Relaxed structures from a DFT study of interstitial K at the 90° Shockley partial in Si (Fd-3m)

They can include metastable forms and reference structures, such as a clean host or a free molecule. Learned potentials proposed many of the starting structures, and made any amorphous part.

The defect in the dipole's cell (KSi576, charge -1), relaxed in r2SCAN:
577
Lattice="18.8602 -18.9094 0.0129 21.0645 18.9094 -0.0214 0 0 15.3992" pbc="T T T"
Si 19.649 -16.146 0.02
Si 21.835 -15.343 0.016
Si 15.075 -12.998 0.016
Si 21.746 -12.987 0.009
Si 17.296 -12.203 0.015
Si 23.93 -12.156 0.005
Si 10.552 -9.862 0.012
Si 17.267 -9.838 0.008
Si 19.493 -9.055 0.005
Si 19.525 -6.695 0.003
Si 8.263 -5.875 0.005
Si 28.358 -5.914 -0.001
Si 28.405 -3.565 0.011
Si 15.172 -3.532 -0.001
Si 21.854 -3.55 -0.003
Si 3.688 -2.753 0.02
Si 17.446 -2.763 -0.002
Si 17.73 -0.414 0.004
Si 1.113 0.404 0.04
Si 20.256 2.743 -0.004
Si 34.015 2.709 0.027
Si 7.341 2.795 -0.004
Si 13.746 2.89 0.009
Si 29.315 3.45 0.037
Si 22.502 3.545 -0.005
Si 36.228 3.545 0.013
Si 15.957 3.593 0.002
Si 29.355 5.844 0.006
Si 16.023 5.926 0.006
Si 22.618 5.904 -0.006
Si 31.61 6.646 -0.003
Si 18.233 6.7 -0.002
Si 24.859 6.689 -0.003
Si 18.259 9.044 0.002
Si 24.894 9.055 -0.005
Si 13.852 9.84 -0.003
Si 20.465 9.843 -0.006
Si 27.125 9.853 0
Si 13.825 12.181 0.006
Si 20.433 12.198 -0.006
Si 27.103 12.222 -0.007
Si 22.639 12.995 -0.007
Si 22.548 15.354 -0.003
Si 18.114 16.134 -0.005
Si 30.621 -2.824 0.113
Si 3.368 -0.393 0.083
Si 7.627 0.431 0.068
Si 13.346 0.609 0.256
Si 31.148 -0.585 0.683
Si 11.133 0.619 1.249
Si 11.723 -3.422 1.8
Si 33.333 -0.583 1.753
Si 27.502 -0.429 1.812
Si 10.579 2.871 1.752
Si 18.527 -15.346 1.944
Si 18.428 -12.989 1.937
Si 25.029 -12.956 1.916
Si 13.9 -12.255 1.939
Si 20.634 -12.198 1.932
Si 13.899 -9.862 1.927
Si 20.604 -9.843 1.927
Si 27.195 -9.815 1.895
Si 16.138 -9.063 1.935
Si 29.412 -9.087 1.91
Si 9.435 -9.03 1.936
Si 22.812 -9.043 1.925
Si 29.409 -6.766 1.912
Si 16.174 -6.687 1.936
Si 22.841 -6.694 1.921
Si 9.44 -6.628 1.925
Si 18.421 -5.91 1.931
Si 25.054 -5.911 1.911
Si 11.692 -5.819 1.864
Si 25.139 -3.562 1.913
Si 4.839 -3.528 1.95
Si 18.526 -3.548 1.935
Si 33.759 -2.884 1.934
Si 20.778 -2.757 1.926
Si 27.349 -2.786 1.933
Si 14.06 -2.703 1.902
Si 21.013 -0.401 1.92
Si 23.265 0.397 1.882
Si 37.737 0.404 1.922
Si 16.972 2.738 1.926
Si 23.605 2.745 1.912
Si 4.077 2.764 1.934
Si 32.719 3.378 1.934
Si 19.196 3.538 1.926
Si 25.892 3.517 1.909
Si 6.228 3.611 1.901
Si 12.714 3.731 1.911
Si 32.725 5.797 1.917
Si 19.306 5.891 1.921
Si 25.981 5.89 1.915
Si 12.738 6.039 1.917
Si 14.952 6.746 1.919
Si 21.527 6.695 1.921
Si 28.237 6.676 1.926
Si 8.347 6.772 1.853
Si 14.953 9.079 1.924
Si 21.564 9.055 1.921
Si 28.262 9.062 1.919
Si 17.158 9.844 1.919
Si 23.786 9.85 1.921
Si 17.122 12.187 1.92
Si 23.763 12.215 1.922
Si 19.316 12.983 1.915
Si 25.984 13.017 1.924
Si 19.221 15.332 1.916
Si 21.403 16.145 1.916
Si 21.099 18.506 1.923
Si 16.329 -16.147 1.951
Si 31.606 -6.01 1.985
Si 7.062 -2.701 1.954
Si 14.527 -0.376 2.003
Si 4.48 0.417 2.009
Si 16.745 0.388 1.955
Si 30.368 2.646 2.009
Si 31.588 -3.688 2.054
Si 6.793 -0.335 2.107
Si 29.667 0.356 2.167
Si 11.231 -0.341 3.456
Si 10.662 -2.647 3.749
Si 9.47 3.686 3.688
Si 23.897 -9.849 3.847
Si 26.097 -9.066 3.828
Si 12.783 -9.024 3.841
Si 26.103 -6.737 3.836
Si 12.798 -6.627 3.819
Si 28.317 -6.029 3.835
Si 21.756 -5.905 3.848
Si 28.344 -3.719 3.845
Si 21.865 -3.55 3.848
Si 24.095 -2.758 3.846
Si 24.287 -0.399 3.821
Si 36.62 -0.431 3.792
Si 34.317 0.322 3.753
Si 26.501 0.385 3.752
Si 33.945 2.67 3.843
Si 13.685 2.779 3.816
Si 15.906 3.539 3.838
Si 22.52 3.542 3.842
Si 36.187 3.518 3.834
Si 16.002 5.886 3.83
Si 22.632 5.906 3.843
Si 9.455 6.011 3.754
Si 18.214 6.679 3.839
Si 24.876 6.694 3.842
Si 31.616 6.65 3.845
Si 11.648 6.776 3.839
Si 18.247 9.028 3.835
Si 11.645 9.097 3.843
Si 24.914 9.069 3.843
Si 20.452 9.836 3.843
Si 27.153 9.87 3.849
Si 20.422 12.192 3.841
Si 27.15 12.26 3.844
Si 22.626 12.989 3.842
Si 22.524 15.346 3.842
Si 18.127 16.134 3.842
Si 19.643 -16.147 3.873
Si 21.829 -15.343 3.87
Si 15.069 -13.02 3.856
Si 21.736 -12.992 3.859
Si 17.289 -12.216 3.858
Si 23.929 -12.193 3.851
Si 10.554 -9.86 3.856
Si 17.269 -9.85 3.854
Si 19.494 -9.061 3.852
Si 19.531 -6.701 3.85
Si 15.061 -5.87 3.858
Si 8.327 -5.799 3.86
Si 34.827 -3.612 3.879
Si 15.132 -3.494 3.863
Si 8.314 -3.385 3.851
Si 3.658 -2.76 3.864
Si 17.425 -2.749 3.861
Si 3.324 -0.402 3.878
Si 17.713 -0.4 3.922
Si 1.085 0.402 3.866
Si 13.427 0.423 3.893
Si 19.978 0.393 3.878
Si 20.271 2.743 3.85
Si 26.977 2.723 3.857
Si 7.297 2.896 3.852
Si 29.285 3.523 3.896
Si 29.342 5.89 3.869
Si 13.861 9.825 3.862
Si 13.842 12.155 3.891
Si 16.028 12.955 3.855
Si 30.482 -2.859 3.994
Si 7.705 0.606 4.121
Si 29.864 -0.602 4.298
Si 31.597 0.827 4.772
Si 9.907 0.608 5.119
Si 27.675 -0.625 5.486
Si 10.446 2.85 5.62
Si 27.202 -9.824 5.749
Si 11.713 -3.433 5.734
Si 33.365 -0.444 5.743
Si 37.666 0.384 5.749
Si 30.635 2.791 5.711
Si 12.659 3.58 5.743
Si 12.706 5.923 5.747
Si 8.361 6.752 5.704
Si 16.285 -16.162 5.785
Si 18.496 -15.363 5.795
Si 18.411 -13.003 5.787
Si 25.027 -12.942 5.789
Si 13.958 -12.187 5.778
Si 20.621 -12.21 5.784
Si 20.592 -9.854 5.78
Si 13.928 -9.817 5.765
Si 22.801 -9.061 5.772
Si 29.408 -9.059 5.778
Si 9.435 -9.043 5.785
Si 16.162 -9.041 5.777
Si 16.191 -6.677 5.773
Si 22.828 -6.714 5.774
Si 29.405 -6.735 5.785
Si 9.438 -6.642 5.782
Si 31.6 -5.966 5.823
Si 18.435 -5.906 5.775
Si 25.041 -5.945 5.768
Si 11.686 -5.83 5.759
Si 25.12 -3.609 5.777
Si 4.821 -3.546 5.778
Si 18.54 -3.549 5.773
Si 27.34 -2.908 5.78
Si 20.789 -2.754 5.772
Si 33.71 -2.796 5.782
Si 7.03 -2.705 5.767
Si 14.02 -2.697 5.811
Si 21.063 -0.405 5.788
Si 4.318 0.41 5.824
Si 16.579 0.404 5.839
Si 23.302 0.403 5.771
Si 16.953 2.744 5.773
Si 4.08 2.775 5.781
Si 23.6 2.754 5.775
Si 19.188 3.536 5.769
Si 25.873 3.531 5.771
Si 6.237 3.632 5.795
Si 32.87 3.564 5.781
Si 19.299 5.894 5.767
Si 25.977 5.899 5.773
Si 32.805 5.923 5.776
Si 14.928 6.66 5.752
Si 21.526 6.688 5.767
Si 28.232 6.675 5.796
Si 14.959 8.986 5.751
Si 21.56 9.048 5.767
Si 28.261 9.059 5.783
Si 17.155 9.799 5.759
Si 23.784 9.839 5.768
Si 17.138 12.14 5.753
Si 23.754 12.203 5.765
Si 19.317 12.98 5.766
Si 25.974 13 5.766
Si 19.226 15.337 5.769
Si 21.408 16.148 5.77
Si 21.082 18.509 5.774
Si 31.572 -3.621 5.932
Si 6.526 -0.372 5.879
Si 14.259 -0.335 5.94
Si 9.812 -0.372 7.304
K 30.086 0.223 7.375
Si 10.411 -2.679 7.591
Si 24.441 -0.417 7.645
Si 26.76 0.33 7.552
Si 9.464 3.674 7.579
Si 9.444 5.995 7.63
Si 19.64 -16.149 7.718
Si 21.828 -15.348 7.717
Si 15.065 -13.004 7.713
Si 21.741 -12.991 7.708
Si 17.29 -12.209 7.714
Si 23.926 -12.161 7.705
Si 10.552 -9.857 7.716
Si 17.265 -9.841 7.708
Si 23.906 -9.82 7.7
Si 19.492 -9.056 7.706
Si 12.791 -9.05 7.694
Si 26.113 -9.039 7.677
Si 12.819 -6.665 7.671
Si 19.527 -6.695 7.705
Si 26.14 -6.699 7.694
Si 8.263 -5.879 7.705
Si 15.076 -5.896 7.699
Si 21.756 -5.905 7.701
Si 28.356 -5.938 7.717
Si 34.827 -3.665 7.668
Si 8.188 -3.506 7.694
Si 15.172 -3.531 7.697
Si 21.859 -3.546 7.701
Si 3.683 -2.754 7.718
Si 17.446 -2.759 7.697
Si 24.097 -2.76 7.694
Si 17.734 -0.41 7.703
Si 36.623 -0.421 7.691
Si 34.358 0.343 7.695
Si 1.088 0.398 7.739
Si 19.971 0.395 7.686
Si 20.26 2.745 7.698
Si 27.026 2.696 7.658
Si 33.98 2.707 7.728
Si 7.34 2.791 7.695
Si 13.743 2.891 7.706
Si 29.347 3.431 7.696
Si 22.51 3.543 7.699
Si 36.206 3.534 7.705
Si 15.954 3.597 7.695
Si 29.375 5.833 7.706
Si 16.02 5.93 7.692
Si 22.621 5.902 7.696
Si 11.648 6.734 7.667
Si 18.23 6.704 7.692
Si 24.866 6.681 7.7
Si 31.62 6.653 7.701
Si 18.254 9.048 7.693
Si 24.897 9.049 7.697
Si 11.649 9.054 7.672
Si 13.876 9.754 7.665
Si 20.461 9.846 7.691
Si 27.131 9.837 7.708
Si 13.873 12.063 7.656
Si 20.429 12.2 7.692
Si 27.106 12.211 7.696
Si 16.039 12.911 7.665
Si 22.635 12.997 7.692
Si 22.541 15.355 7.693
Si 18.106 16.128 7.688
Si 28.43 -3.595 7.762
Si 3.352 -0.395 7.784
Si 7.629 0.428 7.767
Si 30.663 -2.934 8.01
Si 13.342 0.611 7.954
Si 11.131 0.617 8.949
Si 11.722 -3.423 9.5
Si 10.578 2.868 9.452
Si 16.317 -16.152 9.641
Si 18.52 -15.349 9.643
Si 18.424 -12.992 9.636
Si 25.025 -12.963 9.615
Si 13.903 -12.252 9.639
Si 20.632 -12.2 9.632
Si 13.899 -9.859 9.627
Si 20.604 -9.844 9.627
Si 27.189 -9.833 9.596
Si 16.139 -9.062 9.635
Si 29.404 -9.116 9.613
Si 9.434 -9.033 9.64
Si 22.813 -9.042 9.627
Si 29.421 -6.803 9.617
Si 16.173 -6.686 9.635
Si 22.845 -6.692 9.625
Si 9.438 -6.631 9.626
Si 31.677 -6.263 9.641
Si 18.42 -5.909 9.63
Si 25.06 -5.906 9.618
Si 11.691 -5.821 9.564
Si 25.142 -3.555 9.626
Si 4.837 -3.53 9.646
Si 18.524 -3.546 9.632
Si 33.793 -3.021 9.645
Si 20.775 -2.755 9.623
Si 14.059 -2.702 9.601
Si 33.408 -0.698 9.59
Si 21.035 -0.402 9.604
Si 27.597 -0.424 9.636
Si 16.74 0.397 9.648
Si 23.302 0.391 9.562
Si 37.686 0.392 9.614
Si 16.966 2.749 9.625
Si 23.622 2.739 9.611
Si 4.075 2.761 9.631
Si 19.191 3.543 9.623
Si 25.919 3.491 9.613
Si 6.226 3.606 9.6
Si 12.713 3.728 9.611
Si 32.726 5.811 9.631
Si 19.3 5.897 9.618
Si 25.995 5.869 9.613
Si 12.738 6.035 9.617
Si 28.259 6.633 9.647
Si 14.957 6.728 9.618
Si 21.524 6.697 9.619
Si 8.342 6.758 9.553
Si 28.271 9.034 9.628
Si 14.962 9.052 9.623
Si 21.56 9.056 9.619
Si 17.161 9.836 9.617
Si 23.783 9.85 9.619
Si 17.127 12.178 9.617
Si 23.759 12.214 9.619
Si 19.315 12.985 9.616
Si 25.982 13.014 9.621
Si 19.217 15.336 9.614
Si 21.4 16.145 9.614
Si 21.068 18.502 9.622
Si 27.354 -2.782 9.655
Si 7.06 -2.703 9.653
Si 31.147 -1.241 9.727
Si 14.524 -0.374 9.699
Si 4.481 0.416 9.702
Si 30.388 2.668 9.73
Si 32.736 3.395 9.651
Si 31.67 -4.007 9.817
Si 6.794 -0.337 9.804
Si 29.699 0.45 10.37
Si 11.233 -0.341 11.157
Si 10.662 -2.647 11.448
Si 9.47 3.683 11.389
Si 23.935 -12.185 11.55
Si 23.908 -9.839 11.546
Si 12.782 -9.026 11.544
Si 26.11 -9.049 11.526
Si 19.526 -6.704 11.549
Si 26.138 -6.713 11.533
Si 12.798 -6.628 11.52
Si 28.357 -5.976 11.527
Si 21.75 -5.909 11.547
Si 21.85 -3.556 11.546
Si 28.413 -3.649 11.537
Si 24.072 -2.764 11.546
Si 24.26 -0.41 11.524
Si 36.631 -0.42 11.539
Si 34.351 0.328 11.492
Si 1.092 0.404 11.547
Si 26.467 0.382 11.505
Si 20.268 2.745 11.543
Si 33.996 2.695 11.543
Si 13.685 2.781 11.518
Si 15.903 3.547 11.546
Si 22.519 3.541 11.533
Si 36.215 3.531 11.541
Si 15.997 5.897 11.546
Si 22.631 5.904 11.537
Si 9.454 6.006 11.455
Si 18.212 6.682 11.543
Si 24.878 6.689 11.533
Si 11.647 6.767 11.542
Si 18.243 9.032 11.542
Si 11.648 9.085 11.546
Si 24.913 9.065 11.536
Si 20.449 9.836 11.543
Si 27.153 9.866 11.544
Si 20.418 12.193 11.542
Si 27.15 12.258 11.54
Si 22.623 12.988 11.541
Si 22.522 15.345 11.54
Si 19.647 -16.144 11.568
Si 21.834 -15.339 11.567
Si 15.07 -13.011 11.56
Si 21.741 -12.987 11.557
Si 17.293 -12.214 11.559
Si 10.553 -9.86 11.561
Si 17.268 -9.85 11.555
Si 19.493 -9.063 11.551
Si 15.059 -5.87 11.557
Si 8.326 -5.798 11.56
Si 34.857 -3.654 11.606
Si 15.13 -3.494 11.562
Si 8.314 -3.385 11.55
Si 3.656 -2.761 11.561
Si 30.57 -2.759 11.551
Si 17.422 -2.747 11.557
Si 3.329 -0.402 11.567
Si 17.71 -0.397 11.609
Si 13.429 0.424 11.592
Si 19.974 0.395 11.557
Si 26.986 2.702 11.578
Si 7.297 2.894 11.551
Si 29.361 5.845 11.612
Si 31.613 6.651 11.558
Si 13.88 9.768 11.579
Si 13.876 12.076 11.606
Si 16.044 12.92 11.569
Si 18.133 16.134 11.552
Si 29.321 3.445 11.677
Si 7.707 0.605 11.818
Si 29.728 -0.549 12.51
Si 9.908 0.608 12.819
Si 27.549 -0.55 13.337
Si 10.447 2.851 13.321
Si 27.207 -9.819 13.446
Si 11.713 -3.432 13.434
Si 37.732 0.399 13.45
Si 12.66 3.58 13.447
Si 8.363 6.756 13.403
Si 16.306 -16.154 13.495
Si 18.513 -15.355 13.494
Si 18.419 -12.996 13.488
Si 25.03 -12.939 13.488
Si 13.949 -12.199 13.484
Si 20.627 -12.206 13.484
Si 20.596 -9.851 13.479
Si 13.922 -9.826 13.467
Si 22.804 -9.058 13.47
Si 29.411 -9.051 13.474
Si 9.432 -9.04 13.486
Si 16.157 -9.046 13.477
Si 16.186 -6.681 13.472
Si 22.831 -6.713 13.469
Si 29.414 -6.724 13.474
Si 9.438 -6.64 13.482
Si 31.608 -5.955 13.479
Si 18.43 -5.909 13.473
Si 25.043 -5.941 13.457
Si 11.685 -5.829 13.459
Si 18.532 -3.552 13.47
Si 25.114 -3.608 13.463
Si 31.576 -3.613 13.504
Si 4.821 -3.544 13.475
Si 27.318 -2.862 13.453
Si 20.778 -2.756 13.47
Si 33.726 -2.795 13.486
Si 7.031 -2.704 13.466
Si 14.021 -2.696 13.511
Si 21.028 -0.403 13.475
Si 33.416 -0.435 13.471
Si 4.322 0.412 13.516
Si 16.583 0.403 13.537
Si 23.248 0.409 13.456
Si 16.954 2.744 13.474
Si 4.083 2.776 13.478
Si 23.589 2.755 13.469
Si 19.188 3.535 13.466
Si 25.86 3.543 13.469
Si 32.87 3.524 13.493
Si 6.239 3.635 13.494
Si 12.707 5.924 13.453
Si 19.299 5.893 13.467
Si 25.971 5.907 13.47
Si 32.794 5.894 13.473
Si 14.926 6.671 13.481
Si 21.525 6.687 13.463
Si 28.226 6.685 13.498
Si 14.954 9.003 13.499
Si 21.559 9.047 13.464
Si 28.257 9.065 13.479
Si 17.157 9.798 13.476
Si 23.783 9.838 13.463
Si 17.139 12.138 13.48
Si 23.754 12.203 13.462
Si 19.318 12.98 13.472
Si 25.973 13.003 13.461
Si 19.233 15.338 13.478
Si 21.417 16.146 13.474
Si 21.127 18.512 13.466
Si 6.529 -0.37 13.575
Si 14.262 -0.335 13.639
Si 30.642 2.712 13.594
Si 31.239 0.421 13.946
Si 9.812 -0.371 15.005
Si 10.412 -2.677 15.291
Si 24.336 -0.404 15.346
Si 26.586 0.387 15.261
Si 9.466 3.68 15.279
Si 9.446 6.003 15.33
Si 23.91 -9.814 15.398
Si 12.789 -9.051 15.394
Si 26.118 -9.03 15.372
Si 12.819 -6.666 15.37
Si 26.144 -6.689 15.384
Si 15.075 -5.898 15.399
Si 21.753 -5.906 15.396
Si 34.817 -3.631 15.39
Si 8.188 -3.503 15.394
Si 24.086 -2.758 15.383
Si 36.722 -0.41 15.389
Si 19.962 0.394 15.389
Si 34.503 0.366 15.364
Si 26.993 2.725 15.364
Si 11.65 6.747 15.369
Si 11.649 9.071 15.372
Si 16.028 12.942 15.382
